Relaxed structures: MgAl2S4 on MgAl2Se4

In the stack, the two sheets are strained by up to about 3% to share a cell.

The stack (Al28Mg14S28Se28), relaxed in r2SCAN+rVV10:
98
Lattice="9.9883 0 0 -4.9941 8.6501 0 0 0 36.1228" pbc="T T F"
Se 0 0 6.941
Se 6.421 1.235 6.941
Se 2.854 2.472 6.941
Se -0.713 3.707 6.941
Se 5.708 4.943 6.941
Se 2.141 6.179 6.941
Se -1.427 7.414 6.941
Al 4.281 0.824 8.037
Al 0.714 2.058 8.037
Al 7.134 3.294 8.037
Al 3.568 4.531 8.037
Al 0 5.767 8.037
Al -3.568 7.002 8.04
Al 2.854 8.239 8.038
Se 4.273 0.823 10.313
Se 0.709 2.064 10.313
Se 7.138 3.289 10.314
Se 3.571 4.536 10.313
Se 0.001 5.766 10.313
Se -3.563 7.006 10.316
Se 2.857 8.235 10.314
Mg 0.005 0.013 11.777
Mg 6.414 1.229 11.775
Mg 2.851 2.48 11.775
Mg -0.713 3.718 11.786
Mg 5.716 4.939 11.776
Mg 2.134 6.176 11.784
Mg -1.416 7.408 11.787
Se 2.147 0.417 13.241
Se 8.553 1.652 13.244
Se 4.283 6.586 13.238
Se 4.993 2.882 13.252
Se 1.425 4.119 13.251
Se -2.139 5.358 13.251
Se 0.718 7.826 13.254
Al 2.143 0.419 15.516
Al 8.552 1.652 15.52
Al 4.994 2.881 15.529
Al 1.424 4.118 15.527
Al -2.135 5.356 15.527
Al 4.28 6.58 15.513
Al 0.717 7.826 15.53
Se 6.418 1.232 16.634
Se 2.849 2.477 16.628
Se -0.716 3.707 16.631
Se 5.718 4.942 16.62
Se 2.144 6.171 16.627
Se -1.425 7.424 16.619
Se 4.989 8.646 16.594
S 0.317 0.174 20.232
S 3.882 1.4 20.199
S 7.444 2.646 20.2
S 1.026 3.877 20.194
S 4.579 5.113 20.207
S -1.833 6.338 20.207
S 1.735 7.595 20.2
Al 6.019 0.999 21.115
Al -0.405 2.238 21.119
Al 3.161 3.46 21.109
Al 6.727 4.699 21.119
Al 0.314 5.936 21.107
Al 3.872 7.173 21.114
Al -2.535 8.405 21.118
S 6.015 0.997 23.273
S -0.405 2.231 23.277
S 3.157 3.459 23.268
S 6.732 4.705 23.277
S 0.314 5.938 23.267
S 3.879 7.168 23.272
S -2.54 8.407 23.276
Mg 0.31 0.162 24.633
Mg 3.869 1.411 24.634
Mg 7.442 2.637 24.638
Mg 1.02 3.885 24.631
Mg 4.58 5.107 24.626
Mg -1.822 6.353 24.634
Mg 1.745 7.576 24.626
S 8.16 0.577 25.992
S 1.729 1.821 25.991
S 5.302 3.054 25.989
S -1.118 4.291 25.993
S 2.449 5.523 25.995
S 6.019 6.754 25.993
S -0.399 8 25.988
Al 5.305 3.054 28.149
Al -0.405 7.993 28.149
Al 8.158 0.582 28.151
Al 1.738 1.818 28.151
Al -1.118 4.289 28.153
Al 2.45 5.526 28.155
Al 6.017 6.76 28.153
S 0.31 0.17 29.062
S 3.879 1.404 29.06
S 7.444 2.641 29.061
S 1.022 3.878 29.064
S 4.591 5.112 29.063
S -1.831 6.346 29.063
S 1.737 7.587 29.063
